Relaxed structures from a DFT study of Zn on Ge's site in free-standing monolayer GeSe (puckered)

They can include metastable forms and reference structures, such as a clean host or a free molecule. Learned potentials proposed many of the starting structures, and made any amorphous part.

A slab (Ge49Se50Zn, charge +2), relaxed in HSE06:
100
Lattice="18.9911 0 0 0 23.0254 0 0 0 19" pbc="T T F"
Se 1.039 1.657 7.776
Ge 18.961 3.993 8.169
Ge 15.212 18.326 8.334
Ge 3.864 0.048 8.422
Ge 3.731 9.049 8.378
Ge 0.049 9.144 8.402
Ge 15.229 9.144 8.421
Ge 7.617 9.164 8.41
Ge 11.411 9.282 8.417
Se 9.479 11.98 8.429
Ge 0.007 13.72 8.392
Ge 11.435 13.658 8.355
Ge 15.233 13.69 8.362
Ge 3.804 13.77 8.382
Ge 7.567 13.754 8.367
Ge 0.006 18.324 8.393
Ge 3.786 18.331 8.432
Ge 7.615 18.353 8.42
Ge 11.395 18.369 8.386
Ge 7.556 22.992 8.444
Ge 15.077 0.135 8.481
Se 5.758 3.149 8.521
Ge 11.374 4.594 8.457
Ge 7.764 4.728 8.498
Ge 15.091 4.669 8.517
Se 5.635 7.258 8.471
Se 17.155 7.376 8.488
Se 9.524 7.523 8.532
Se 13.274 7.501 8.501
Se 13.362 11.898 8.496
Se 1.925 12.019 8.489
Se 5.684 12.022 8.52
Se 17.11 11.964 8.537
Se 1.886 16.6 8.546
Se 5.696 16.631 8.517
Se 9.518 16.606 8.535
Se 13.304 16.637 8.511
Se 17.108 16.604 8.53
Se 13.282 21.303 8.537
Se 17.19 21.512 8.462
Ge 11.343 23.015 8.458
Se 9.51 2.864 8.621
Ge 4.074 5.026 8.649
Se 1.853 7.336 8.574
Se 9.454 21.281 8.586
Se 16.824 2.787 8.654
Se 13.259 2.895 8.682
Se 1.931 21.316 8.693
Se 5.666 21.252 8.658
Ge 0.107 22.867 8.99
Zn 1.763 2.154 10.334
Se 0.604 4.288 10.601
Se 3.753 0.862 10.811
Se 3.792 9.668 10.823
Se 7.576 9.711 10.845
Se 11.428 14.218 10.818
Se 7.604 14.303 10.834
Se 15.195 14.287 10.819
Se 11.403 18.953 10.845
Se 15.235 19.002 10.774
Se 11.349 0.509 10.938
Se 7.522 0.626 10.882
Se 11.374 5.23 10.902
Ge 16.868 7.241 10.939
Se 15.301 9.564 10.945
Se 0.056 9.744 10.856
Se 11.388 9.803 10.901
Ge 1.951 11.466 10.949
Ge 9.455 11.511 10.908
Se -0.002 14.271 10.862
Se 3.803 14.322 10.854
Se 3.792 18.869 10.913
Se 7.6 18.895 10.893
Se 18.971 18.956 10.869
Se 15.119 0.522 10.966
Ge 5.726 2.48 10.975
Se 7.666 5.249 10.976
Se 15.156 5.379 10.96
Ge 1.769 6.55 10.996
Ge 5.806 7.006 11.028
Ge 9.535 6.99 11.03
Ge 13.182 7.028 10.986
Ge 5.654 11.432 10.976
Ge 13.331 11.438 10.955
Ge 17.152 11.427 11.007
Ge 1.889 16.017 11.011
Ge 5.706 16.046 10.98
Ge 9.528 15.994 10.982
Ge 13.301 15.997 10.965
Ge 17.098 16.006 10.993
Ge 9.487 20.654 11.04
Ge 13.286 20.7 10.981
Ge 17.094 20.706 10.98
Ge 13.203 2.248 11.137
Ge 9.469 2.275 11.078
Ge 16.949 2.32 11.135
Se 3.95 5.237 11.122
Ge 5.707 20.614 11.097
Se 18.922 0.601 11.224
Ge 1.929 20.574 11.172

A slab (Ge49Se50Zn, charge +1, net moment 1 μB), relaxed in HSE06:
100
Lattice="18.9911 0 0 0 23.0254 0 0 0 19" pbc="T T F"
Se 1.888 3.008 8.145
Ge 3.833 4.666 8.243
Ge 18.934 4.665 8.245
Ge 3.793 9.174 8.231
Ge 11.383 9.191 8.243
Ge 18.974 9.175 8.232
Ge 3.787 13.787 8.164
Ge 7.586 13.779 8.163
Ge 11.383 13.775 8.168
Ge 15.181 13.779 8.165
Ge 18.98 13.786 8.164
Ge 3.787 18.413 8.2
Ge 7.591 18.4 8.2
Ge 11.383 18.397 8.189
Ge 15.176 18.4 8.2
Ge 18.98 18.412 8.2
Se 5.689 2.868 8.349
Ge 7.596 4.595 8.287
Ge 11.384 4.6 8.29
Ge 15.172 4.594 8.288
Se 1.888 7.44 8.343
Ge 7.581 9.187 8.251
Ge 15.186 9.189 8.254
Se 5.684 12.049 8.276
Se 9.482 12.041 8.279
Se 13.285 12.041 8.28
Se 17.082 12.049 8.278
Se 1.888 12.052 8.275
Se 1.888 16.677 8.273
Se 5.684 16.673 8.271
Se 9.486 16.658 8.266
Se 13.281 16.659 8.268
Se 17.082 16.673 8.272
Se 9.488 21.275 8.343
Se 13.28 21.276 8.344
Ge 3.851 22.997 8.297
Ge 7.597 23.014 8.272
Ge 11.384 23.017 8.273
Ge 15.171 23.016 8.274
Ge 18.916 23 8.3
Se 9.492 2.858 8.381
Se 13.275 2.857 8.382
Se 17.078 2.867 8.351
Se 5.689 7.446 8.382
Se 17.078 7.448 8.382
Se 9.483 7.458 8.357
Se 13.284 7.459 8.358
Se 5.709 21.249 8.358
Se 1.888 21.309 8.369
Se 17.059 21.252 8.359
Zn 1.888 1.785 10.194
Se 11.383 14.348 10.635
Se 3.786 14.359 10.631
Se 7.584 14.355 10.63
Se 15.183 14.355 10.632
Se 18.981 14.359 10.632
Se 11.384 0.536 10.735
Se 7.594 0.559 10.726
Se 15.173 0.559 10.729
Se 0.006 5.126 10.716
Se 3.768 5.124 10.716
Se 7.588 5.158 10.746
Se 11.383 5.177 10.745
Se 15.18 5.158 10.746
Se 3.783 9.78 10.682
Se 7.581 9.782 10.702
Se 11.383 9.78 10.698
Se 15.185 9.783 10.705
Se 18.985 9.779 10.684
Ge 1.888 11.517 10.742
Ge 5.68 11.517 10.744
Ge 9.483 11.516 10.749
Ge 17.088 11.516 10.746
Ge 1.888 16.096 10.726
Ge 5.686 16.093 10.724
Ge 9.485 16.087 10.722
Ge 13.282 16.086 10.723
Ge 17.08 16.093 10.725
Se 3.786 18.943 10.677
Se 7.597 18.927 10.676
Se 11.383 18.941 10.663
Se 15.17 18.927 10.676
Se 18.981 18.944 10.676
Se 3.861 0.549 10.786
Se 18.907 0.549 10.79
Ge 5.708 2.32 10.822
Ge 9.494 2.278 10.847
Ge 13.274 2.278 10.848
Ge 17.059 2.32 10.824
Ge 1.888 6.877 10.811
Ge 9.479 6.906 10.826
Ge 13.288 6.906 10.827
Ge 13.283 11.517 10.75
Ge 1.888 20.683 10.815
Ge 5.701 20.658 10.814
Ge 9.488 20.675 10.797
Ge 13.279 20.676 10.797
Ge 17.066 20.658 10.815
Ge 5.67 6.869 10.854
Ge 17.096 6.871 10.855

A slab (Ge49Se50Zn), relaxed in HSE06:
100
Lattice="18.9911 0 0 0 23.0254 0 0 0 19" pbc="T T F"
Se 5.676 7.666 7.685
Ge 7.503 4.402 7.937
Ge 7.62 9.349 7.895
Se 2.085 3.233 7.976
Ge 11.314 4.526 8.015
Se 9.443 7.518 7.987
Ge 3.6 9.127 8.019
Ge 11.392 9.21 7.981
Ge 15.213 0.005 8.132
Ge 15.164 4.576 8.075
Se 13.276 7.467 8.13
Ge 15.203 9.193 8.105
Se 5.663 12.102 8.145
Ge 15.239 13.714 8.117
Ge 3.751 13.826 8.117
Ge 7.584 13.827 8.058
Ge 11.417 13.795 8.097
Ge 11.445 18.345 8.101
Ge 7.609 18.378 8.134
Ge 15.225 18.357 8.136
Ge 7.61 22.873 8.139
Ge 11.408 22.943 8.085
Ge 0.038 0.043 8.226
Se 9.436 2.756 8.208
Se 13.252 2.839 8.193
Se 17.118 2.894 8.204
Ge 18.972 4.753 8.164
Ge 0.151 8.953 8.247
Se 13.299 12.025 8.183
Se 9.489 12.09 8.155
Ge 18.976 13.768 8.157
Se 9.521 16.635 8.2
Se 13.347 16.609 8.233
Se 5.681 16.667 8.234
Ge 3.77 18.395 8.175
Ge 18.973 18.382 8.181
Se 5.703 21.14 8.242
Se 9.532 21.169 8.197
Se 13.331 21.256 8.231
Ge 3.831 22.91 8.181
Se 17.088 7.42 8.255
Se 17.132 11.968 8.252
Se 1.884 12.069 8.254
Se 17.098 16.623 8.288
Se 1.873 16.651 8.277
Se 1.876 21.249 8.339
Se 17.146 21.343 8.316
Se 5.639 2.7 8.415
Se 2.013 7.155 8.585
Ge 3.944 4.465 9.011
Ge 5.242 6.63 9.881
Zn 2.03 2.159 10.269
Se 7.374 5.297 10.276
Se 11.24 5.21 10.43
Ge 9.346 6.99 10.435
Se 7.536 9.712 10.383
Se 11.39 0.518 10.54
Se 15.079 5.156 10.53
Se 3.847 9.734 10.456
Se 11.339 9.714 10.456
Se 7.599 14.349 10.524
Se 7.676 0.338 10.601
Se 3.834 0.44 10.64
Se 15.174 0.59 10.568
Ge 13.177 6.897 10.584
Se 0.04 9.686 10.641
Se 15.164 9.717 10.565
Ge 9.441 11.438 10.594
Ge 13.251 11.445 10.632
Ge 5.688 11.489 10.583
Se 11.404 14.317 10.558
Se 15.2 14.265 10.576
Se 18.986 14.316 10.617
Se 3.801 14.352 10.581
Se 3.789 18.921 10.639
Se 7.629 18.905 10.595
Se 11.447 18.901 10.553
Se 18.969 18.939 10.638
Se 15.218 18.971 10.586
Se 0.054 0.742 10.656
Ge 9.466 2.183 10.672
Ge 13.261 2.29 10.655
Ge 17.079 2.364 10.672
Se 18.798 5.076 10.675
Ge 16.966 6.876 10.718
Ge 1.937 11.434 10.696
Ge 17.107 11.415 10.704
Ge 13.32 16.022 10.687
Ge 17.077 16.023 10.739
Ge 1.889 16.065 10.727
Ge 5.705 16.084 10.683
Ge 9.507 16.067 10.653
Ge 5.715 20.636 10.709
Ge 9.542 20.628 10.666
Ge 13.309 20.678 10.685
Ge 1.893 20.665 10.784
Ge 17.102 20.7 10.76
Ge 5.772 2.041 10.873
Ge 1.875 6.445 11.084
Se 3.154 4.153 11.315

A slab (Ge49Se50Zn, charge -1, net moment 1 μB), relaxed in HSE06:
100
Lattice="18.9911 0 0 0 23.0254 0 0 0 19" pbc="T T F"
Se 5.768 7.609 7.85
Se 1.843 2.827 7.885
Ge 7.553 4.43 8.045
Ge 18.944 4.443 8.013
Ge 3.67 9.044 8.046
Ge 11.418 9.218 8.012
Ge 7.65 9.33 7.955
Ge 11.341 4.487 8.053
Ge 15.141 4.476 8.076
Se 9.495 7.524 8.071
Se 13.302 7.479 8.148
Ge 15.239 9.184 8.085
Ge 3.77 13.803 8.127
Ge 7.58 13.831 8.101
Ge 11.431 13.848 8.137
Ge 15.265 13.768 8.135
Se 9.48 2.734 8.238
Se 16.996 2.723 8.218
Se 13.233 2.77 8.241
Se 17.092 7.405 8.223
Ge 0.165 8.921 8.198
Se 5.677 12.085 8.184
Se 9.512 12.134 8.188
Se 13.325 12.089 8.204
Ge 0.023 13.774 8.155
Se 9.502 16.641 8.241
Ge 0.005 18.441 8.206
Ge 3.78 18.442 8.201
Ge 7.598 18.4 8.185
Ge 11.426 18.362 8.175
Ge 15.232 18.41 8.202
Ge 7.62 22.905 8.187
Ge 11.4 22.894 8.155
Ge 3.844 23.012 8.225
Ge 15.181 22.958 8.196
Ge 0.027 0.14 8.286
Se 17.149 12.012 8.25
Se 1.905 12.055 8.257
Se 13.351 16.647 8.263
Se 1.891 16.7 8.298
Se 5.672 16.697 8.268
Se 17.123 16.683 8.303
Se 5.714 21.191 8.269
Se 9.516 21.154 8.264
Se 13.293 21.176 8.292
Se 17.123 21.319 8.34
Se 1.887 21.351 8.326
Se 5.686 2.748 8.407
Se 2.002 7.122 8.502
Ge 3.897 4.597 8.784
Ge 5.393 6.549 10.086
Zn 1.994 2.153 10.246
Se 7.538 5.246 10.412
Se 7.588 9.744 10.436
Se 18.773 4.964 10.537
Se 15.089 5.122 10.514
Se 11.311 5.197 10.465
Ge 9.432 6.966 10.525
Se 3.849 9.683 10.482
Se 15.201 9.736 10.541
Se 11.39 9.769 10.476
Se 7.665 0.39 10.643
Se 11.381 0.473 10.605
Se 15.133 0.497 10.641
Ge 13.232 6.885 10.595
Se 0.051 9.666 10.599
Ge 5.685 11.45 10.621
Ge 9.476 11.479 10.625
Ge 13.305 11.479 10.644
Se 0.02 14.34 10.61
Se 15.235 14.32 10.592
Se 3.798 14.357 10.586
Se 7.583 14.355 10.563
Se 11.418 14.354 10.597
Se 7.602 18.913 10.644
Se 11.413 18.867 10.634
Se 3.846 0.483 10.682
Se 0.023 0.706 10.743
Ge 9.484 2.183 10.7
Ge 13.251 2.223 10.707
Ge 17.03 2.292 10.709
Ge 17.018 6.79 10.668
Ge 1.953 11.389 10.693
Ge 17.148 11.408 10.693
Ge 1.905 16.082 10.737
Ge 5.69 16.088 10.71
Ge 9.497 16.079 10.688
Ge 13.339 16.065 10.71
Ge 17.117 16.064 10.744
Se 0.008 19.001 10.656
Se 3.783 18.993 10.654
Se 15.219 18.951 10.66
Ge 9.518 20.617 10.727
Ge 13.291 20.638 10.746
Ge 5.713 20.693 10.728
Ge 5.755 2.143 10.846
Ge 17.096 20.725 10.772
Ge 1.9 20.759 10.764
Ge 1.812 6.362 10.986
Se 3.145 4.169 11.15

A slab (Ge49Se50Zn, charge -1, net moment 1 μB), relaxed in HSE06:
100
Lattice="18.9911 0 0 0 23.0254 0 0 0 19" pbc="T T F"
Se 1.899 3.003 8.062
Ge 7.581 4.576 8.228
Ge 11.396 4.573 8.236
Ge 15.209 4.576 8.229
Ge 3.852 4.663 8.164
Ge 18.936 4.663 8.165
Se 5.698 2.834 8.311
Se 9.497 2.845 8.342
Se 13.293 2.845 8.343
Se 17.092 2.833 8.312
Ge 0.011 9.219 8.307
Ge 3.787 9.219 8.307
Ge 7.583 9.219 8.324
Ge 11.395 9.218 8.309
Ge 15.207 9.22 8.325
Ge 3.841 22.958 8.313
Ge 7.585 22.951 8.272
Ge 11.395 22.955 8.277
Ge 15.206 22.952 8.273
Ge 18.949 22.958 8.314
Se 1.899 7.453 8.357
Se 5.693 7.478 8.399
Se 9.495 7.487 8.38
Se 13.295 7.487 8.381
Se 17.096 7.478 8.399
Ge 0.007 13.813 8.377
Ge 3.791 13.813 8.377
Ge 7.575 13.801 8.372
Ge 11.395 13.794 8.379
Ge 15.215 13.801 8.372
Ge 0.017 18.405 8.378
Ge 3.781 18.405 8.378
Ge 7.583 18.372 8.367
Ge 11.395 18.356 8.35
Ge 15.207 18.372 8.367
Se 1.899 21.222 8.434
Se 5.71 21.184 8.428
Se 9.499 21.225 8.418
Se 13.292 21.225 8.418
Se 17.08 21.185 8.429
Se 1.899 12.059 8.459
Se 5.69 12.058 8.461
Se 9.489 12.068 8.459
Se 13.301 12.067 8.459
Se 17.1 12.058 8.461
Se 1.899 16.642 8.485
Se 5.689 16.643 8.48
Se 9.492 16.632 8.475
Se 13.298 16.631 8.475
Se 17.101 16.643 8.48
Zn 1.899 1.762 10.088
Se 0.017 5.101 10.638
Se 3.782 5.1 10.637
Se 11.395 0.531 10.716
Se 7.609 0.555 10.702
Se 15.181 0.554 10.704
Se 7.601 5.13 10.686
Se 11.395 5.13 10.691
Se 15.189 5.131 10.687
Se 3.87 0.573 10.777
Se 18.92 0.573 10.778
Ge 5.742 2.328 10.778
Ge 9.508 2.291 10.796
Ge 13.281 2.29 10.797
Ge 17.049 2.328 10.779
Ge 1.9 6.838 10.794
Ge 5.687 6.837 10.836
Ge 17.102 6.837 10.837
Ge 9.507 6.883 10.818
Ge 13.283 6.883 10.818
Se 0.005 9.739 10.77
Se 3.794 9.739 10.77
Se 7.6 9.729 10.786
Se 11.395 9.72 10.778
Se 15.19 9.73 10.786
Se 7.598 14.332 10.831
Se 11.395 14.32 10.837
Se 15.192 14.333 10.831
Se 3.803 14.358 10.833
Se 18.987 14.359 10.833
Se 7.613 18.938 10.817
Se 11.395 18.938 10.8
Se 15.177 18.938 10.817
Se 0 18.975 10.828
Se 3.799 18.975 10.828
Ge 1.9 11.469 10.905
Ge 5.708 11.465 10.906
Ge 9.506 11.479 10.903
Ge 13.283 11.479 10.903
Ge 17.082 11.465 10.907
Ge 1.9 16.085 10.938
Ge 5.719 16.087 10.933
Ge 9.504 16.08 10.929
Ge 13.285 16.08 10.929
Ge 17.071 16.087 10.933
Ge 1.9 20.715 10.897
Ge 5.731 20.685 10.895
Ge 9.514 20.7 10.88
Ge 13.276 20.7 10.88
Ge 17.06 20.685 10.896

A slab (Ge49Se50Zn, charge -2), relaxed in HSE06:
100
Lattice="18.9911 0 0 0 23.0254 0 0 0 19" pbc="T T F"
Se 1.658 2.414 7.844
Ge 18.926 4.249 7.94
Se 5.782 7.646 8.017
Ge 7.592 4.45 8.147
Ge 11.357 4.471 8.08
Ge 15.108 4.49 8.083
Ge 11.396 9.269 8.132
Ge 7.637 9.364 8.09
Se 9.526 2.711 8.247
Se 16.906 2.694 8.204
Se 13.24 2.758 8.245
Se 13.295 7.537 8.216
Se 9.502 7.568 8.203
Ge 3.699 9.084 8.189
Ge 15.244 9.222 8.165
Ge 15.179 22.717 8.155
Ge 11.393 22.838 8.209
Ge 7.624 22.925 8.249
Ge 3.88 0.037 8.277
Ge 0.091 0.334 8.251
Se 17.103 7.447 8.253
Ge 0.18 8.982 8.288
Se 5.654 12.076 8.341
Se 9.496 12.175 8.328
Se 13.326 12.155 8.341
Ge 0.018 13.821 8.285
Ge 3.764 13.808 8.276
Ge 7.545 13.835 8.268
Ge 15.256 13.839 8.278
Ge 11.41 13.905 8.313
Ge 11.379 18.304 8.302
Ge 7.578 18.372 8.311
Ge 0.02 18.487 8.296
Ge 3.776 18.452 8.287
Se 17.005 21.011 8.309
Se 9.485 21.147 8.349
Se 5.733 21.207 8.333
Se 1.903 21.456 8.31
Se 1.884 12.087 8.387
Se 17.137 12.075 8.382
Se 9.447 16.585 8.395
Se 13.302 16.628 8.392
Se 1.906 16.709 8.408
Se 5.647 16.693 8.41
Se 17.124 16.755 8.385
Ge 15.22 18.493 8.351
Se 13.216 21.052 8.368
Se 5.71 2.822 8.467
Se 1.99 7.182 8.551
Ge 4.058 4.809 8.859
Zn 2.012 2.181 10.28
Ge 5.46 6.513 10.277
Se 18.756 4.885 10.447
Se 15.081 5.125 10.52
Se 7.616 5.189 10.517
Se 11.349 5.176 10.499
Se 15.145 0.397 10.585
Se 11.399 0.455 10.642
Ge 9.46 6.925 10.644
Ge 13.237 6.884 10.646
Se 3.817 9.691 10.637
Se 15.208 9.744 10.626
Se 7.597 9.767 10.573
Se 11.4 9.814 10.597
Se 7.676 0.441 10.695
Se 3.87 0.52 10.735
Ge 9.522 2.203 10.708
Ge 13.304 2.152 10.698
Ge 16.98 2.238 10.705
Ge 17.047 6.735 10.664
Se 0.027 9.689 10.701
Se 7.533 14.344 10.735
Se 0.007 14.407 10.731
Se 3.775 14.363 10.733
Se 15.242 14.404 10.729
Se 0.036 19.049 10.733
Se 3.752 19.086 10.716
Ge 17.048 20.711 10.747
Se 0.007 0.73 10.757
Ge 1.937 11.401 10.821
Ge 5.671 11.44 10.779
Ge 17.138 11.427 10.812
Ge 9.466 11.512 10.759
Ge 13.319 11.502 10.765
Se 11.387 14.348 10.778
Ge 1.902 16.125 10.846
Ge 9.46 16.058 10.847
Ge 13.308 16.113 10.83
Ge 17.115 16.16 10.827
Se 11.343 18.842 10.76
Se 7.567 18.932 10.755
Se 15.157 18.881 10.832
Ge 9.484 20.623 10.817
Ge 13.243 20.585 10.84
Ge 5.701 20.749 10.789
Ge 1.876 20.876 10.754
Ge 5.769 2.214 10.887
Ge 5.658 16.089 10.855
Ge 1.739 6.32 10.999
Se 3.118 4.184 11.156

A slab (Ge49Se50Zn, charge +2), relaxed in rev-vdW-DF2:
100
Lattice="19.7983 0 0 0 21.4263 0 0 0 19" pbc="T T F"
Se 1.181 1.721 7.809
Ge 19.745 4.049 8.295
Se 5.869 6.778 8.321
Se 9.893 11.124 8.326
Se 17.95 19.907 8.329
Ge 3.968 0.136 8.408
Se 9.899 2.571 8.429
Se 13.84 2.586 8.449
Se 5.962 2.727 8.363
Ge 8.003 4.401 8.448
Se 17.882 6.77 8.442
Se 1.961 6.889 8.424
Se 9.908 6.912 8.389
Se 13.843 6.895 8.415
Ge 3.89 8.636 8.412
Ge 7.979 8.65 8.431
Ge 11.895 8.675 8.448
Se 1.982 11.148 8.393
Se 13.907 11.066 8.396
Se 17.813 11.142 8.429
Se 5.937 11.169 8.399
Ge 11.906 12.847 8.408
Ge 3.955 12.916 8.445
Ge 7.891 12.918 8.419
Ge 15.867 12.889 8.436
Se 1.976 15.415 8.439
Se 5.951 15.433 8.398
Se 9.915 15.436 8.409
Se 17.808 15.409 8.413
Se 13.855 15.466 8.371
Ge 11.872 17.232 8.425
Ge 15.833 17.178 8.388
Se 9.852 19.755 8.423
Se 13.851 19.763 8.399
Ge 7.887 0.081 8.463
Ge 11.835 0.081 8.47
Ge 15.735 0.187 8.49
Se 17.645 2.591 8.512
Ge 11.856 4.337 8.453
Ge 15.766 4.414 8.498
Ge 4.2 4.623 8.489
Ge 0.011 8.63 8.463
Ge 15.874 8.571 8.464
Ge 19.794 12.899 8.455
Ge 3.967 17.155 8.512
Ge 7.935 17.2 8.456
Ge 19.796 17.151 8.46
Se 2.007 19.668 8.522
Se 5.882 19.75 8.498
Ge 0.14 21.239 8.878
Zn 1.791 2.081 10.371
Se 0.501 4.171 10.794
Se 3.788 0.722 10.879
Ge 5.906 2.323 10.894
Ge 1.981 6.352 10.923
Ge 9.896 6.517 10.928
Ge 13.769 6.545 10.942
Ge 5.994 6.558 10.901
Ge 17.641 6.627 10.94
Se 3.96 8.994 10.935
Se 7.912 8.997 10.928
Ge 13.868 10.732 10.905
Ge 1.996 10.786 10.92
Ge 5.903 10.763 10.916
Ge 9.878 10.796 10.857
Se 11.904 13.228 10.927
Se 7.944 13.289 10.948
Ge 5.956 15.041 10.924
Ge 9.915 15.03 10.92
Ge 13.86 15.04 10.897
Ge 17.807 15.027 10.941
Se 11.874 17.62 10.948
Se 15.861 17.613 10.893
Ge 9.885 19.362 10.944
Ge 13.833 19.377 10.914
Ge 17.803 19.354 10.919
Se 11.849 0.429 11.003
Se 7.843 0.49 10.975
Se 15.804 0.454 11.013
Ge 9.851 2.208 10.956
Ge 13.78 2.206 10.979
Ge 17.717 2.26 11.034
Se 11.85 4.74 10.968
Se 4.059 4.79 11
Se 7.94 4.763 10.976
Se 15.78 4.821 11.028
Se 15.94 8.871 11.019
Se 0.024 9.044 10.978
Se 11.864 9.053 10.984
Ge 17.876 10.764 10.956
Se 3.975 13.286 10.977
Se 15.803 13.293 10.956
Se 19.786 13.265 10.984
Ge 1.981 15.019 10.963
Se 3.967 17.518 11.038
Se 7.902 17.575 10.985
Se 19.773 17.572 10.996
Ge 5.953 19.334 11.006
Ge 2.009 19.244 11.094
Se 19.754 0.457 11.191

A slab (Ge49Se50Zn), relaxed in rev-vdW-DF2:
100
Lattice="19.7983 0 0 0 21.4263 0 0 0 19" pbc="T T F"
Se 1.98 2.67 8.042
Se 5.945 2.563 8.261
Se 9.902 2.57 8.322
Se 13.856 2.569 8.322
Se 17.813 2.562 8.262
Ge 3.975 4.354 8.254
Ge 19.783 4.353 8.254
Se 1.98 6.888 8.258
Se 5.942 6.871 8.326
Se 9.897 6.863 8.324
Se 13.861 6.864 8.325
Se 17.816 6.871 8.326
Se 1.98 11.155 8.339
Se 1.98 19.704 8.34
Ge 4.006 0.017 8.372
Ge 7.926 0.049 8.396
Ge 11.879 0.044 8.406
Ge 15.833 0.048 8.395
Ge 19.753 0.017 8.373
Ge 7.921 4.325 8.355
Ge 11.88 4.333 8.379
Ge 15.837 4.324 8.354
Ge 3.967 8.63 8.366
Ge 7.918 8.622 8.401
Ge 11.879 8.616 8.4
Ge 15.84 8.622 8.402
Ge 19.791 8.63 8.366
Se 9.905 11.14 8.37
Se 13.853 11.139 8.37
Se 5.945 11.157 8.351
Se 17.813 11.157 8.351
Ge 3.962 12.91 8.412
Ge 7.923 12.901 8.425
Ge 11.879 12.898 8.441
Ge 15.834 12.901 8.425
Ge 19.796 12.91 8.412
Se 1.98 15.43 8.36
Se 5.952 15.423 8.367
Se 9.906 15.428 8.383
Se 13.852 15.429 8.383
Se 17.806 15.423 8.367
Ge 3.963 17.183 8.416
Ge 7.93 17.179 8.431
Ge 11.879 17.194 8.436
Ge 15.828 17.179 8.431
Ge 19.795 17.183 8.416
Se 5.95 19.693 8.36
Se 9.9 19.711 8.364
Se 13.858 19.711 8.363
Se 17.808 19.692 8.36
Zn 1.981 1.718 10.248
Ge 5.932 2.242 10.79
Ge 9.894 2.203 10.844
Ge 13.866 2.203 10.844
Ge 17.827 2.242 10.791
Se 0.054 4.649 10.78
Se 3.906 4.649 10.78
Ge 1.98 6.437 10.765
Ge 5.883 6.425 10.837
Ge 17.874 6.425 10.837
Ge 9.885 6.466 10.839
Ge 13.873 6.466 10.839
Se 11.879 0.443 10.919
Se -0.002 0.478 10.913
Se 3.962 0.478 10.913
Se 7.901 0.46 10.903
Se 15.857 0.46 10.903
Se 7.903 4.704 10.874
Se 11.879 4.72 10.894
Se 15.854 4.703 10.874
Se 0.004 8.989 10.891
Se 3.956 8.989 10.891
Se 7.91 8.982 10.921
Se 11.879 8.974 10.925
Se 15.848 8.983 10.921
Ge 1.98 10.746 10.853
Ge 5.932 10.742 10.866
Ge 9.894 10.732 10.885
Ge 13.863 10.732 10.885
Ge 17.826 10.743 10.866
Se 0.001 13.283 10.932
Se 3.959 13.282 10.932
Se 7.923 13.279 10.946
Se 15.835 13.279 10.946
Ge 1.98 15.04 10.878
Ge 5.941 15.036 10.885
Ge 9.9 15.032 10.901
Ge 13.857 15.032 10.901
Ge 17.817 15.036 10.885
Se -0.001 17.569 10.932
Se 3.961 17.57 10.932
Se 7.92 17.574 10.949
Se 15.838 17.574 10.949
Ge 1.98 19.335 10.862
Ge 5.952 19.316 10.884
Ge 9.901 19.347 10.883
Ge 13.857 19.347 10.883
Ge 17.807 19.316 10.883
Se 11.879 13.278 10.958
Se 11.879 17.589 10.952

A slab (Ge49Se50Zn, charge -1, net moment 1 μB), relaxed in rev-vdW-DF2:
100
Lattice="19.7983 0 0 0 21.4263 0 0 0 19" pbc="T T F"
Se 6.016 6.994 7.782
Se 1.925 2.533 7.934
Se 9.895 6.851 7.989
Ge 7.959 8.696 8.004
Se 5.923 11.173 8.032
Se 9.913 11.2 8.049
Se 9.871 2.529 8.121
Se 13.834 2.544 8.123
Se 17.776 2.498 8.133
Ge 0.018 4.221 8.113
Ge 7.844 4.239 8.101
Ge 11.846 4.305 8.146
Se 13.85 6.843 8.061
Se 17.799 6.86 8.101
Ge 3.912 8.551 8.069
Ge 11.874 8.593 8.079
Ge 15.843 8.621 8.137
Se 1.972 11.142 8.093
Se 17.844 11.096 8.103
Se 13.857 11.163 8.064
Ge 3.938 12.911 8.144
Ge 7.915 12.932 8.119
Se 5.92 15.448 8.098
Se 9.91 15.437 8.087
Se 13.894 15.437 8.114
Se 17.817 15.441 8.14
Se 1.956 15.452 8.125
Se 5.948 19.67 8.129
Se 9.892 19.683 8.137
Ge 3.962 0.03 8.244
Ge 7.909 0.023 8.237
Ge 11.872 0.02 8.207
Ge 15.856 0.036 8.237
Ge 15.829 4.284 8.163
Ge 0.089 8.474 8.21
Ge 0.003 12.88 8.174
Ge 11.891 12.949 8.157
Ge 15.867 12.875 8.155
Ge 3.941 17.209 8.206
Ge 7.913 17.198 8.194
Ge 11.904 17.19 8.195
Ge 15.87 17.218 8.22
Ge 19.783 17.22 8.224
Se 1.963 19.725 8.168
Se 13.844 19.698 8.159
Se 17.834 19.747 8.189
Ge 0.076 0.178 8.282
Se 5.873 2.514 8.297
Se 2.052 6.672 8.314
Ge 4.008 4.358 8.802
Ge 5.665 6.217 10.162
Zn 2.061 1.957 10.362
Ge 9.827 6.523 10.509
Se 7.888 8.961 10.534
Ge 5.934 10.734 10.542
Ge 9.874 2.172 10.642
Ge 13.835 2.19 10.643
Se 11.821 4.738 10.646
Se 7.821 4.806 10.563
Ge 13.816 6.477 10.579
Ge 17.768 6.468 10.617
Se 4.019 8.96 10.577
Se 11.843 8.993 10.597
Ge 2.028 10.693 10.601
Ge 9.848 10.733 10.555
Ge 17.836 10.719 10.617
Ge 13.829 10.757 10.573
Se 7.911 13.284 10.641
Ge 1.972 15.03 10.633
Ge 5.934 15.032 10.609
Ge 9.895 15.043 10.599
Ge 13.872 15.025 10.623
Ge 17.819 15.012 10.648
Ge 5.933 19.311 10.647
Se 11.849 0.434 10.722
Ge 17.809 2.176 10.667
Se 15.788 4.715 10.669
Se 19.631 4.656 10.661
Se 0.022 8.961 10.696
Se 15.809 9.006 10.651
Se 15.846 13.246 10.674
Se 0.001 13.26 10.69
Se 3.95 13.276 10.665
Se 11.884 13.284 10.674
Se 7.92 17.526 10.713
Se 11.886 17.523 10.716
Se 3.949 17.555 10.726
Se 15.843 17.568 10.743
Se 19.78 17.564 10.742
Ge 1.972 19.33 10.678
Ge 9.894 19.281 10.653
Ge 13.858 19.306 10.669
Ge 17.815 19.343 10.687
Se 3.981 0.316 10.774
Se 7.95 0.347 10.757
Se 15.803 0.416 10.754
Se 0.066 0.533 10.818
Ge 5.924 2.08 10.804
Ge 1.884 6.165 10.87
Se 3.275 3.936 11.218
